Relaxed surfaces of PbCd2Br6 (R-3m)

Miller indices refer to the conventional cell with roughly a = 4.2 Å, c = 62.8 Å. A slab's termination, or an adsorbate's site, needn't be the most stable one. Unless it was free, the lattice is the bulk crystal's, which may come from another functional.

A (0001) slab (6 Br, 2 Cd and 1 Pb atoms), relaxed in r2SCAN+rVV10:
9
Lattice="4.0802 0 0 -2.0401 3.5336 0 0 0 30.3962" pbc="T T F"
Br 0 0 7.21
Cd 2.04 1.178 8.727
Br 0 2.356 10.245
Br 0 0 13.335
Pb 0 2.356 15.198
Br 2.04 1.178 17.061
Br 0 2.356 20.151
Cd 0 0 21.669
Br 2.04 1.178 23.186
